Relaxed point defects in Bi3InO6 (R-3)

Each is one defect in a periodic cell, named by the atoms that it adds and removes. Nearby atoms may have rearranged, and its site needn't be the most stable one. Unless it was free, the lattice is the bulk crystal's, which may come from another functional.

One O vacancy (Bi18In6O35, charge +1, atomic moments summing to 0.7 μB), loosely relaxed in HSE06:
59
Lattice="5.1637 -8.9437 0 -5.1637 -8.9437 0 0 0 -10.749" pbc="T T T"
O -1.322 -13.217 -10.09
O 1.829 -12.394 -10.089
O -0.474 -10.086 -10.123
O 3.48 -8.714 -9.402
Bi 0.788 -8.283 -9.387
O -4.212 -7.523 -9.374
Bi -2.407 -5.5 -9.363
Bi 1.556 -4.139 -9.371
O 0.634 -1.498 -9.347
In 0 -11.889 -8.984
Bi 3.596 -10.729 -8.569
Bi -2.777 -9.378 -8.569
O -1.014 -7.343 -8.557
O 1.71 -6.144 -8.577
O -0.636 -4.455 -8.575
Bi -0.853 -15.642 -8.49
O 0.459 -13.67 -7.818
O -1.76 -11.313 -7.828
O 1.322 -10.502 -7.836
In 0.008 -6.02 -7.198
O 3.801 -10.077 -6.533
O -3.376 -9.387 -6.503
O 0.783 -7.602 -5.878
Bi 0.859 -14.054 -5.79
Bi -2.364 -11.477 -5.785
Bi 1.593 -9.998 -5.789
O -1.661 -5.761 -5.766
O 1.007 -4.737 -5.736
In 0.061 -0.161 -5.234
O -0.99 -13.231 -4.995
O 1.643 -12.186 -5.034
Bi -1.642 -7.837 -5.003
Bi 2.396 -6.419 -5.014
Bi -0.762 -3.766 -4.96
O -0.728 -10.354 -4.931
O 3.428 -8.46 -4.269
O -3.813 -7.673 -4.281
O 0.581 -1.911 -4.187
In -0.024 -11.904 -3.568
O 1.767 -6.519 -3.014
O -1.366 -7.316 -2.948
O -0.472 -4.207 -2.928
O 0.654 -13.453 -2.191
O -1.697 -11.754 -2.177
O 1.015 -10.584 -2.223
Bi 2.786 -8.509 -2.211
Bi -3.565 -7.096 -2.193
Bi 0.834 -2.335 -2.103
In -0.011 -5.997 -1.806
O -0.666 -16.358 -1.447
Bi -1.556 -13.783 -1.376
Bi 2.39 -12.371 -1.402
O 4.164 -10.303 -1.375
Bi -0.807 -9.615 -1.437
O -3.478 -9.135 -1.388
O 0.463 -7.793 -0.707
O -1.857 -5.517 -0.675
O 1.308 -4.68 -0.664
In -0.001 -17.85 -0.019

One O vacancy (Bi18In6O35), relaxed in HSE06:
59
Lattice="5.1637 -8.9437 0 -5.1637 -8.9437 0 0 0 -10.749" pbc="T T T"
In 5.148 -8.928 -10.737
O -1.401 -13.103 -10.128
O 1.783 -12.459 -10.093
O -0.414 -10.112 -10.105
Bi -2.458 -5.506 -9.351
Bi 1.653 -4.133 -9.351
O 0.641 -1.564 -9.352
O 3.512 -8.756 -9.318
Bi 0.797 -8.263 -9.346
O -4.156 -7.683 -9.271
In -0.001 -11.939 -8.951
Bi 3.599 -10.856 -8.58
Bi -2.769 -9.404 -8.589
O -1.014 -7.363 -8.535
O 1.651 -6.144 -8.534
O -0.801 -4.414 -8.485
Bi -0.783 -15.85 -8.275
O 0.567 -13.72 -7.788
O -1.817 -11.515 -7.821
O 1.306 -10.573 -7.827
In -0.048 -5.969 -7.175
O 3.856 -10.349 -6.527
O -3.306 -9.421 -6.531
Bi 0.904 -14.102 -5.756
Bi -2.361 -11.488 -5.775
Bi 1.576 -10.054 -5.789
O 0.714 -7.525 -5.822
O -1.739 -5.798 -5.776
O 0.989 -4.643 -5.766
In -0.006 -17.848 -5.469
O -0.979 -13.247 -4.986
O 1.677 -12.153 -4.996
O -0.632 -10.39 -5.025
Bi -1.624 -7.82 -4.978
Bi 2.376 -6.386 -5.02
Bi -0.775 -3.61 -4.988
O 3.378 -8.426 -4.282
O 0.418 -1.786 -4.252
O -3.806 -7.687 -4.239
In -0.007 -11.902 -3.571
O 1.8 -6.447 -2.978
O -1.334 -7.274 -2.923
O -0.467 -4.114 -2.922
O 0.999 -10.516 -2.255
O 0.694 -13.446 -2.212
O -1.698 -11.751 -2.234
Bi 2.788 -8.488 -2.229
Bi -3.587 -7.102 -2.187
Bi 0.797 -2.275 -2.192
In -0.002 -5.948 -1.805
O -0.648 -16.363 -1.425
Bi -1.601 -13.756 -1.398
Bi 2.412 -12.39 -1.399
O 4.159 -10.284 -1.375
Bi -0.786 -9.589 -1.397
O -3.48 -9.107 -1.342
O 0.439 -7.761 -0.664
O -1.796 -5.411 -0.666
O 1.357 -4.66 -0.677

One interstitial H atom (Bi18HIn6O36, charge +1), loosely relaxed in r2SCAN:
61
Lattice="5.1637 -8.9437 0 -5.1637 -8.9437 0 0 0 -10.749" pbc="T T T"
In 0.005 -17.867 -10.74
O -1.258 -13.296 -10.105
O -0.559 -10.057 -10.063
O 1.832 -12.345 -10.04
O -4.143 -7.38 -9.563
O 3.435 -8.754 -9.41
Bi 1.526 -4.071 -9.35
Bi 0.836 -8.254 -9.339
Bi -2.394 -5.539 -9.319
O 0.67 -1.495 -9.324
In -0.01 -11.862 -8.978
Bi -0.822 -15.367 -8.801
Bi 3.548 -10.78 -8.573
O 1.706 -6.127 -8.573
Bi -2.713 -9.385 -8.541
O -1.021 -7.306 -8.516
O -0.601 -4.403 -8.539
O 0.344 -13.69 -7.79
O -1.808 -11.34 -7.841
O 1.307 -10.518 -7.815
In 0.029 -5.987 -7.151
H 3.926 -8.243 -7.036
O -0.694 -16.416 -6.746
O 3.771 -10.097 -6.515
O -3.3 -9.424 -6.427
O 0.771 -7.601 -5.85
Bi 0.873 -14.11 -5.73
Bi -2.425 -11.461 -5.748
Bi 1.582 -9.988 -5.739
O -1.66 -5.742 -5.738
O 1.015 -4.671 -5.728
In -5.102 -8.999 -5.237
O 1.651 -12.21 -5.001
Bi -1.626 -7.833 -4.959
Bi 2.441 -6.399 -4.966
Bi -0.792 -3.696 -4.964
O -0.979 -13.328 -4.879
O -0.724 -10.355 -4.913
O 3.38 -8.48 -4.207
O -3.823 -7.574 -4.242
O 0.597 -1.866 -4.224
In -0.016 -11.903 -3.547
O -1.349 -7.319 -2.88
O 1.786 -6.471 -2.929
O -0.501 -4.167 -2.911
O 0.67 -13.462 -2.167
O -1.722 -11.719 -2.191
O 1.02 -10.554 -2.21
Bi 2.745 -8.513 -2.141
Bi -3.575 -7.043 -2.124
Bi 0.85 -2.325 -2.117
In -0.012 -5.969 -1.782
O -0.696 -16.302 -1.361
Bi -1.591 -13.794 -1.435
Bi 2.408 -12.332 -1.372
O 4.155 -10.303 -1.355
Bi -0.842 -9.573 -1.413
O -3.468 -9.135 -1.38
O 0.47 -7.773 -0.659
O 1.304 -4.623 -0.667
O -1.841 -5.501 -0.636

One interstitial H atom (Bi18HIn6O36, charge -1), loosely relaxed in r2SCAN:
61
Lattice="5.1637 -8.9437 0 -5.1637 -8.9437 0 0 0 -10.749" pbc="T T T"
H -2.791 -11.232 -10.61
O -1.297 -13.355 -10.102
O 1.786 -12.41 -10.104
O -0.384 -10.145 -10.116
Bi 1.747 -3.729 -9.507
O 3.367 -8.701 -9.437
O -4.197 -7.631 -9.398
Bi 0.861 -8.24 -9.305
Bi -2.491 -5.495 -9.3
O 0.518 -1.485 -9.166
In -0.013 -11.921 -8.969
Bi -0.981 -15.573 -8.608
Bi 3.521 -10.853 -8.57
Bi -2.81 -9.288 -8.616
O -1.04 -7.25 -8.545
O 1.775 -6.275 -8.437
O -0.945 -4.285 -8.342
O -1.918 -11.511 -7.923
O 0.449 -13.713 -7.836
O 1.243 -10.568 -7.798
In 0.039 -5.87 -7.232
O -0.566 -16.074 -6.517
O 3.783 -10.27 -6.505
O -3.344 -9.39 -6.527
Bi 0.782 -14.25 -5.782
Bi -2.479 -11.471 -5.813
O 0.629 -7.502 -5.793
O -1.67 -5.76 -5.764
O 1.009 -4.559 -5.791
Bi 1.552 -10.048 -5.748
In 5.137 -8.941 -5.39
O 1.662 -12.129 -4.996
O -0.714 -10.396 -5.035
Bi -1.56 -7.792 -4.988
Bi 2.409 -6.421 -5.039
Bi -0.856 -3.646 -5.024
O -1.04 -13.328 -4.943
O 3.31 -8.454 -4.264
O -3.892 -7.583 -4.254
O 0.498 -1.809 -4.295
In -0.007 -11.92 -3.617
O -0.536 -4.156 -2.951
O -1.334 -7.286 -2.893
O 1.8 -6.499 -2.945
O 0.969 -10.462 -2.319
O 0.678 -13.474 -2.234
O -1.666 -11.727 -2.249
Bi 2.666 -8.477 -2.19
Bi -3.627 -7.085 -2.184
Bi 0.845 -2.345 -2.191
In -0.002 -5.947 -1.777
Bi -1.596 -13.805 -1.468
O -0.71 -16.337 -1.402
Bi 2.451 -12.384 -1.413
Bi -0.844 -9.634 -1.385
O -3.562 -9.134 -1.417
O 4.169 -10.444 -1.277
O 1.355 -4.562 -0.803
O 0.551 -7.758 -0.671
O -1.769 -5.371 -0.621
In 5.09 -8.97 -0.001

One interstitial H atom (Bi18HIn6O36, atomic moments summing to 0.9 μB), loosely relaxed in r2SCAN:
61
Lattice="5.1637 -8.9437 0 -5.1637 -8.9437 0 0 0 -10.749" pbc="T T T"
H -2.788 -11.239 -10.57
O -1.271 -13.353 -10.086
O 1.793 -12.451 -10.084
O -0.289 -10.095 -10.117
Bi 1.764 -3.759 -9.503
O 3.276 -8.729 -9.447
O -4.268 -7.641 -9.358
Bi 0.86 -8.269 -9.321
Bi -2.495 -5.474 -9.332
O 0.475 -1.512 -9.193
In 0.006 -11.906 -8.953
Bi -0.913 -15.554 -8.571
Bi -2.823 -9.312 -8.614
Bi 3.524 -10.861 -8.547
O -1.018 -7.41 -8.494
O 1.659 -6.327 -8.536
O -0.927 -4.336 -8.376
O -1.886 -11.488 -7.923
O 0.504 -13.728 -7.843
O 1.202 -10.412 -7.832
In -0.006 -5.915 -7.212
O -0.548 -16.067 -6.498
O 3.787 -10.269 -6.493
O -3.346 -9.383 -6.538
Bi 0.809 -14.236 -5.754
Bi -2.46 -11.486 -5.813
O 0.647 -7.507 -5.783
O -1.696 -5.774 -5.763
O 1.001 -4.582 -5.812
Bi 1.545 -10 -5.736
In 5.145 -8.94 -5.385
O -1.041 -13.293 -4.97
O 1.658 -12.117 -5.036
O -0.719 -10.374 -5.039
Bi -1.575 -7.818 -4.976
Bi 2.404 -6.405 -5.015
Bi -0.854 -3.638 -5.029
O 3.31 -8.457 -4.261
O 0.493 -1.817 -4.292
O -3.876 -7.605 -4.235
In -0.002 -11.902 -3.629
O -1.298 -7.35 -2.868
O 1.81 -6.477 -2.922
O -0.568 -4.143 -2.937
O 0.96 -10.401 -2.372
O 0.695 -13.459 -2.254
O -1.659 -11.717 -2.247
Bi 2.682 -8.492 -2.197
Bi -3.633 -7.092 -2.167
Bi 0.842 -2.328 -2.194
In 0.004 -5.938 -1.789
Bi -1.578 -13.796 -1.469
O -0.688 -16.332 -1.4
Bi 2.464 -12.385 -1.427
Bi -0.841 -9.59 -1.414
O -3.554 -9.136 -1.374
O 4.151 -10.406 -1.324
O 1.364 -4.567 -0.779
O 0.504 -7.76 -0.641
O -1.767 -5.351 -0.647
In 5.061 -8.972 -0.002

One interstitial Ag atom (AgBi18In6O36, charge +1), loosely relaxed in r2SCAN:
61
Lattice="5.1637 -8.9437 0 -5.1637 -8.9437 0 0 0 -10.749" pbc="T T T"
In -5.15 -8.929 -10.719
O -1.27 -13.361 -10.084
O -0.552 -10.106 -10.064
O 1.818 -12.327 -10.036
O 3.335 -8.733 -9.525
O -4.152 -7.524 -9.385
Bi 1.611 -4.145 -9.436
Bi 0.815 -8.235 -9.335
Bi -2.416 -5.537 -9.3
O 0.742 -1.501 -9.294
In -0.045 -11.919 -8.956
Bi 3.318 -10.746 -8.726
Bi -0.82 -15.499 -8.567
O 1.695 -6.149 -8.563
O -0.621 -4.409 -8.61
Bi -2.685 -9.331 -8.527
O -1.043 -7.259 -8.528
O 0.394 -13.721 -7.803
O 1.284 -10.558 -7.837
O -1.756 -11.367 -7.716
In 0.008 -5.929 -7.154
Ag 0.46 -2.612 -7.189
O 3.797 -10.142 -6.601
O -3.374 -9.421 -6.451
O -0.528 -15.999 -6.443
O 0.958 -4.471 -5.853
O 0.687 -7.477 -5.782
O -1.685 -5.75 -5.765
Bi 0.808 -14.247 -5.734
Bi 1.626 -9.984 -5.741
Bi -2.287 -11.449 -5.627
In 5.126 -8.885 -5.336
Bi -1.605 -7.806 -4.97
Bi 2.435 -6.419 -4.966
O -0.962 -13.25 -4.879
O 1.749 -12.055 -4.929
O -0.598 -10.306 -4.865
Bi -0.955 -3.669 -4.873
O 3.272 -8.415 -4.256
O -3.855 -7.532 -4.245
O 0.302 -1.745 -4.175
In 0.102 -11.9 -3.521
O -1.347 -7.278 -2.902
O 1.81 -6.493 -2.892
O -0.547 -4.175 -2.844
O 0.73 -13.51 -2.19
Bi 0.821 -2.285 -2.154
O -1.6 -11.715 -2.144
O 1.058 -10.53 -2.144
Bi 2.692 -8.469 -2.122
Bi -3.575 -7.054 -2.143
In -0.012 -5.985 -1.771
O -0.681 -16.322 -1.367
Bi -1.523 -13.821 -1.447
Bi 2.472 -12.355 -1.355
Bi -0.843 -9.644 -1.4
O -3.492 -9.16 -1.383
O 4.188 -10.418 -1.21
O 0.559 -7.777 -0.668
O 1.358 -4.667 -0.722
O -1.83 -5.501 -0.611

One interstitial Ag atom (AgBi18In6O36, charge +3), loosely relaxed in r2SCAN:
61
Lattice="5.1637 -8.9437 0 -5.1637 -8.9437 0 0 0 -10.749" pbc="T T T"
O -1.278 -13.432 -10.086
O 1.799 -12.361 -10.11
O -0.771 -10.185 -9.99
O -4.105 -10.519 -9.571
O -4.164 -7.432 -9.575
Bi -2.432 -5.727 -9.383
Bi 1.496 -3.98 -9.411
O 3.498 -8.871 -9.306
Bi 0.966 -8.125 -9.291
In -0.076 -11.991 -8.978
Bi 3.291 -11.189 -8.836
Bi -0.847 -15.412 -8.701
O -0.676 -4.366 -8.704
Bi -2.471 -9.476 -8.58
O -0.949 -7.233 -8.543
O 1.691 -6.152 -8.549
O 0.393 -13.773 -7.868
O 1.338 -10.817 -7.847
O -1.833 -11.434 -7.722
Ag -0.138 -0.329 -7.621
In 0.031 -5.784 -7.177
O 3.785 -11.03 -6.515
O -0.504 -16.013 -6.409
O -3.413 -9.475 -6.298
O 0.868 -4.178 -5.942
Bi 0.773 -14.3 -5.778
Bi 1.639 -10.086 -5.808
O 0.645 -7.347 -5.762
Bi -2.442 -11.441 -5.661
O -1.603 -5.52 -5.725
In 0.085 -17.727 -4.971
O -0.484 -10.333 -4.975
Bi -1.489 -7.69 -4.96
Bi 2.464 -6.437 -4.958
Bi -0.943 -3.526 -5.002
O -0.926 -13.256 -4.914
O 2.013 -11.963 -4.688
O 3.256 -8.396 -4.298
O -3.806 -7.331 -4.192
O 0.104 -1.792 -4.152
In 0.058 -11.901 -3.548
O -0.543 -4.173 -3.024
O -1.301 -7.316 -2.882
O 1.815 -6.507 -2.884
O 0.622 -13.519 -2.179
O -1.654 -11.674 -2.171
O 0.984 -10.601 -2.06
Bi 2.61 -8.449 -2.084
Bi -3.546 -7.014 -2.054
Bi 0.783 -2.388 -2.102
In 0.004 -5.97 -1.767
Bi -1.531 -13.824 -1.454
Bi 2.425 -12.334 -1.45
O -3.543 -9.168 -1.516
Bi -0.931 -9.706 -1.362
O -0.78 -16.333 -1.334
O 4.161 -10.562 -1.096
O -1.846 -5.593 -0.687
O 1.208 -4.466 -0.738
O 0.73 -7.723 -0.625
In 0.014 -0.037 0

One interstitial Ag atom (AgBi18In6O36, charge -1), loosely relaxed in r2SCAN:
61
Lattice="5.1637 -8.9437 0 -5.1637 -8.9437 0 0 0 -10.749" pbc="T T T"
In 0.003 -17.865 -10.64
O -3.975 -6.898 -10.285
O -1.171 -13.396 -10.125
O 1.874 -12.192 -10.095
O -0.657 -10.154 -10.069
O -3.856 -10.902 -10.025
O 2.763 -9.189 -10.039
Bi 0.881 -8.332 -9.291
Bi -2.482 -5.616 -9.32
Bi 1.564 -4.02 -9.304
In -0.006 -11.945 -8.994
Bi 3.286 -10.968 -8.789
Bi -2.509 -9.551 -8.783
Bi -0.94 -15.283 -8.734
O -1.206 -7.255 -8.474
O 1.808 -6.397 -8.452
O -0.499 -4.383 -8.549
Ag 5.135 -8.906 -7.974
O 0.307 -13.75 -7.835
O -1.734 -11.323 -7.814
O 1.384 -10.745 -7.795
In 0.012 -5.991 -7.172
O -0.514 -16.042 -6.466
O -3.394 -9.502 -6.486
O 3.805 -10.184 -6.447
Bi 0.76 -14.423 -5.671
Bi -2.535 -11.359 -5.687
Bi 1.755 -10.019 -5.664
O 0.592 -7.518 -5.699
O -1.628 -5.71 -5.675
O 1.042 -4.679 -5.723
In 5.158 -8.94 -5.085
Bi -1.563 -7.813 -4.904
Bi 2.371 -6.367 -4.929
Bi -0.848 -3.72 -4.942
O 1.822 -12.005 -4.759
O -0.833 -10.342 -4.806
O -0.954 -13.483 -4.723
O 3.232 -8.668 -4.152
O -3.964 -7.386 -4.241
O 0.741 -1.787 -4.162
In 0.001 -11.919 -3.566
O 1.834 -6.341 -2.864
O -0.621 -4.197 -2.885
O -1.189 -7.412 -2.847
O -1.714 -11.737 -2.188
O 0.987 -10.485 -2.222
O 0.722 -13.457 -2.138
Bi 2.71 -8.623 -2.014
Bi 0.964 -2.237 -2.02
Bi -3.689 -6.928 -1.913
In 0.005 -5.955 -1.747
Bi -1.629 -13.837 -1.477
Bi 2.503 -12.342 -1.467
Bi -0.86 -9.53 -1.464
O -0.698 -16.33 -1.413
O 4.188 -10.273 -1.405
O -3.508 -9.118 -1.447
O 0.404 -7.768 -0.568
O -1.77 -5.366 -0.609
O 1.382 -4.707 -0.59

One interstitial Ag atom (AgBi18In6O36, charge -3), loosely relaxed in r2SCAN:
61
Lattice="5.1637 -8.9437 0 -5.1637 -8.9437 0 0 0 -10.749" pbc="T T T"
O 0.93 -2.033 -10.551
O 1.158 -13.197 -10.462
O -0.535 -10.234 -10.196
O -1.556 -13.192 -9.926
O -4.135 -7.436 -9.629
Bi 1.368 -8.56 -9.45
Bi -2.794 -5.691 -9.394
Bi 1.49 -3.768 -9.352
In 0.03 -12.049 -9.047
O 3.874 -8.843 -9.012
O -0.362 -4.923 -8.841
Bi -2.121 -9.339 -8.716
Bi -0.959 -15.659 -8.572
Bi -1.634 -3.011 -8.281
O 1.481 -10.616 -8.159
O -0.468 -8.114 -8.162
O 1.904 -6.824 -8.219
O 0.592 -13.745 -7.831
O -1.458 -11.155 -7.753
Ag 0.197 -1.15 -7.662
In 0.146 -6.149 -7.164
O -3.134 -9.3 -6.622
O -0.403 -16.058 -6.511
O -1.769 -5.921 -6.154
Bi 1.271 -9.962 -6.054
O 0.916 -4.499 -5.937
Bi 0.906 -14.206 -5.761
Bi -2.541 -11.324 -5.743
O 3.377 -9.955 -5.596
O 0.701 -7.398 -5.41
O 1.447 -11.959 -5.291
Bi -0.995 -3.318 -5.299
In -0.078 -17.67 -5.11
Bi -1.574 -7.803 -5.031
O -1.02 -13.325 -4.895
Bi 2.483 -6.113 -4.892
O -0.918 -10.336 -4.637
O 0.639 -1.725 -4.478
O -3.696 -7.493 -4.321
O 3.911 -7.564 -3.776
In 0.029 -11.97 -3.571
O -1.434 -7.043 -2.959
O 1.42 -13.41 -2.808
O 1.839 -6.037 -2.835
O -0.608 -3.94 -2.431
Bi 2.668 -8.434 -2.258
O 1.006 -10.631 -2.153
Bi -3.492 -6.867 -2.225
O -1.607 -11.873 -2.105
Bi 0.868 -2.244 -2.125
O 4.18 -10.017 -1.684
In -0.031 -5.906 -1.697
Bi -0.815 -9.635 -1.496
O -3.498 -8.944 -1.452
Bi 2.597 -12.389 -1.358
Bi -1.683 -13.917 -1.23
O 0.416 -7.814 -0.76
O 3.677 -7.442 -0.68
O -1.973 -5.654 -0.704
O 1.436 -4.759 -0.537
In -0.011 -0.036 -0.005

One interstitial Ag atom (AgBi18In6O36, charge -2, atomic moments summing to 0.8 μB), loosely relaxed in r2SCAN:
61
Lattice="5.1637 -8.9437 0 -5.1637 -8.9437 0 0 0 -10.749" pbc="T T T"
O -1.196 -13.387 -10.126
O 1.761 -12.453 -10.057
O -0.597 -10.064 -10.045
O -4.041 -7.396 -9.56
O 3.571 -8.523 -9.517
Bi 0.754 -8.392 -9.475
O 0.84 -1.499 -9.481
Bi 1.671 -4.092 -9.386
Bi -2.399 -5.619 -9.317
In -0.068 -11.926 -8.953
Bi 3.104 -10.623 -8.966
O -0.483 -4.6 -8.752
Bi -0.808 -15.496 -8.573
Bi -2.606 -9.41 -8.593
O -0.956 -7.356 -8.543
O 1.952 -5.983 -8.315
O -1.816 -11.366 -7.849
O 1.203 -10.485 -7.845
O 0.429 -13.637 -7.732
Ag 0.049 -2.622 -7.401
In 0.128 -6.013 -7.164
O 3.607 -9.848 -6.661
O -0.381 -16.051 -6.492
O -3.256 -9.331 -6.418
O 0.799 -7.627 -5.877
O -1.6 -5.712 -5.892
Bi -2.907 -11.545 -5.815
Bi 0.848 -14.253 -5.71
Bi 1.681 -9.906 -5.722
In 5.145 -8.92 -5.371
O 1.037 -4.842 -5.43
O 1.619 -12.078 -4.975
Bi -1.579 -8.01 -5.004
Bi -0.941 -3.801 -4.959
Bi 2.488 -6.413 -4.938
O -0.966 -13.503 -4.751
O -3.792 -7.633 -4.255
O 3.288 -8.716 -4.183
O 0.564 -1.78 -4.229
O -0.805 -9.901 -4.06
In -0.078 -11.905 -3.632
O -1.337 -7.275 -2.95
O 1.848 -6.558 -2.894
O -0.463 -4.174 -2.834
O 0.726 -13.501 -2.25
Bi -3.532 -7.029 -2.193
Bi 0.855 -2.34 -2.165
O -1.684 -11.79 -2.11
O 1.07 -10.66 -2.132
Bi 2.744 -8.58 -2.098
In 0.005 -5.992 -1.788
Bi -0.9 -9.601 -1.685
O -0.621 -16.377 -1.502
Bi -1.547 -13.88 -1.451
O -3.397 -9.142 -1.466
Bi 2.384 -12.365 -1.405
O 4.218 -10.338 -1.303
O 0.469 -7.816 -0.758
O 1.415 -4.769 -0.689
O -1.848 -5.609 -0.632
In -5.035 -8.881 -0.024

One interstitial Ag atom (AgBi18In6O36, atomic moments summing to 0.8 μB), loosely relaxed in r2SCAN:
61
Lattice="5.1637 -8.9437 0 -5.1637 -8.9437 0 0 0 -10.749" pbc="T T T"
In -5.119 -8.924 -10.737
O -1.244 -13.361 -10.08
O 1.822 -12.296 -10.063
O -0.595 -10.096 -10.074
O 3.357 -8.719 -9.561
O -4.158 -7.509 -9.398
Bi 1.632 -4.123 -9.404
O 0.804 -1.524 -9.394
Bi 0.796 -8.208 -9.326
Bi -2.405 -5.537 -9.323
In -0.044 -11.911 -8.957
Bi 3.272 -10.721 -8.731
O -0.61 -4.437 -8.642
Bi -0.795 -15.512 -8.537
Bi -2.657 -9.359 -8.547
O -1.042 -7.252 -8.511
O 1.69 -6.151 -8.541
O 1.273 -10.545 -7.858
O 0.41 -13.71 -7.791
O -1.752 -11.339 -7.741
Ag 0.342 -2.581 -7.219
In 0.02 -5.907 -7.133
O 3.697 -9.975 -6.62
O -0.414 -16.026 -6.456
O -3.369 -9.419 -6.457
O 0.684 -7.524 -5.804
O -1.686 -5.707 -5.793
Bi 0.811 -14.236 -5.71
Bi 1.637 -9.93 -5.724
Bi -2.423 -11.438 -5.647
O 1.018 -4.724 -5.591
In 5.136 -8.901 -5.308
Bi -1.59 -7.828 -4.997
O -1.003 -13.286 -4.863
O 1.702 -12.027 -4.943
Bi 2.402 -6.381 -4.944
Bi -0.932 -3.683 -4.899
O -0.777 -10.243 -4.76
O 3.259 -8.625 -4.201
O -3.848 -7.553 -4.233
O 0.498 -1.766 -4.192
In 0.033 -11.877 -3.555
O -1.323 -7.28 -2.933
O 1.821 -6.501 -2.882
O -0.441 -4.15 -2.828
O 0.706 -13.471 -2.197
O 1.056 -10.553 -2.15
Bi -3.551 -7.044 -2.152
O -1.645 -11.738 -2.127
Bi 2.734 -8.533 -2.109
Bi 0.848 -2.315 -2.14
In 0.001 -5.977 -1.776
O -0.635 -16.345 -1.416
Bi -1.525 -13.833 -1.435
Bi 2.446 -12.336 -1.4
Bi -0.86 -9.619 -1.414
O -3.417 -9.118 -1.357
O 4.181 -10.353 -1.29
O 1.372 -4.676 -0.69
O 0.458 -7.762 -0.637
O -1.83 -5.505 -0.635

One interstitial Ag atom (AgBi18In6O36, charge +2, atomic moments summing to 0.9 μB), loosely relaxed in r2SCAN:
61
Lattice="5.1637 -8.9437 0 -5.1637 -8.9437 0 0 0 -10.749" pbc="T T T"
O -1.275 -13.432 -10.069
O 1.803 -12.369 -10.113
O -0.752 -10.18 -10.02
O -4.157 -10.514 -9.554
O -4.192 -7.408 -9.55
Bi -2.438 -5.684 -9.365
Bi 1.502 -4.004 -9.36
O 3.483 -8.856 -9.328
Bi 0.947 -8.15 -9.318
In -0.062 -11.984 -8.992
Bi 3.309 -11.133 -8.777
Bi -0.846 -15.391 -8.652
O -0.677 -4.371 -8.656
Bi -2.474 -9.482 -8.597
O -0.962 -7.262 -8.583
O 1.673 -6.173 -8.572
O 1.324 -10.777 -7.869
O 0.414 -13.748 -7.832
O -1.812 -11.425 -7.749
Ag -0.108 -0.244 -7.644
In 0.012 -5.86 -7.171
O 3.788 -10.825 -6.522
O -0.495 -16.017 -6.406
O -3.363 -9.442 -6.357
O 0.954 -4.327 -5.948
Bi 1.613 -10.095 -5.803
O 0.647 -7.407 -5.758
O -1.657 -5.683 -5.793
Bi 0.795 -14.271 -5.735
Bi -2.445 -11.451 -5.675
O -0.579 -10.338 -4.957
In -5.084 -8.818 -4.986
Bi -1.525 -7.749 -4.968
Bi 2.454 -6.425 -4.973
Bi -0.882 -3.557 -5.011
O -0.988 -13.29 -4.897
O 1.803 -12.016 -4.802
O 3.271 -8.423 -4.28
O -3.809 -7.377 -4.182
O 0.307 -1.793 -4.153
In 0.012 -11.903 -3.554
O -1.322 -7.261 -2.883
O 1.825 -6.493 -2.891
O -0.442 -4.153 -2.938
O 0.622 -13.504 -2.172
O -1.671 -11.682 -2.147
O 0.983 -10.601 -2.08
Bi 2.629 -8.458 -2.106
Bi -3.51 -7.005 -2.06
Bi 0.79 -2.389 -2.075
In 0.012 -5.952 -1.761
Bi 2.416 -12.327 -1.451
Bi -1.544 -13.842 -1.44
Bi -0.927 -9.681 -1.382
O -3.493 -9.125 -1.446
O -0.783 -16.326 -1.342
O 4.138 -10.478 -1.17
O -1.845 -5.568 -0.666
O 1.253 -4.506 -0.679
O 0.688 -7.726 -0.644
In -5.155 -8.955 -0.009

One interstitial Cl atom (Bi18ClIn6O36, charge -1), loosely relaxed in r2SCAN:
61
Lattice="5.1637 -8.9437 0 -5.1637 -8.9437 0 0 0 -10.749" pbc="T T T"
O -1.164 -13.388 -10.129
O 1.858 -12.36 -10.083
O -0.552 -10.066 -10.046
O 3.298 -8.816 -9.663
O -4.147 -7.449 -9.522
Bi -2.36 -5.622 -9.408
Bi 1.613 -4.104 -9.361
O 0.729 -1.511 -9.441
Bi 0.876 -8.342 -9.309
In 0.035 -11.905 -8.948
O -0.468 -4.562 -8.788
Bi 3.494 -10.797 -8.705
Bi -0.915 -15.464 -8.646
Bi -2.71 -9.379 -8.587
O -1.037 -7.318 -8.447
O 1.838 -6.112 -8.433
O 1.327 -10.335 -8.02
O -1.766 -11.302 -7.847
O -0.126 -13.696 -7.67
In 0.037 -5.957 -7.162
Cl 2.468 -12.793 -7.106
O 3.845 -10.116 -6.618
O -0.443 -16.128 -6.529
O -3.329 -9.503 -6.483
Bi -2.399 -11.459 -5.765
O 0.745 -7.601 -5.813
O 1.109 -4.663 -5.779
Bi 0.687 -14.422 -5.75
Bi 1.807 -10.012 -5.704
O -1.452 -5.829 -5.538
In -5.127 -8.983 -5.361
Bi -1.488 -7.893 -4.96
Bi 2.408 -6.385 -5.016
O -0.662 -10.432 -4.893
Bi -0.821 -3.697 -4.888
O -0.924 -13.402 -4.738
O 2.08 -11.834 -4.351
O 3.273 -8.661 -4.304
O -3.85 -7.565 -4.291
O 0.647 -1.803 -4.215
In 0.086 -11.909 -3.523
O 1.803 -6.522 -2.967
O -1.285 -7.384 -2.892
O -0.4 -4.18 -2.851
O -1.643 -11.738 -2.156
Bi 2.737 -8.567 -2.178
Bi -3.55 -7.057 -2.197
O 0.717 -13.495 -2.143
Bi 0.899 -2.313 -2.137
O 1.027 -10.554 -2.036
In 0.047 -6.017 -1.777
O -0.655 -16.338 -1.489
Bi -1.516 -13.838 -1.455
Bi 2.456 -12.328 -1.429
O 4.188 -10.331 -1.402
Bi -0.828 -9.593 -1.386
O -3.466 -9.125 -1.421
O 0.551 -7.84 -0.691
O -1.796 -5.577 -0.717
O 1.401 -4.721 -0.654
In 0.012 -17.842 -0.035
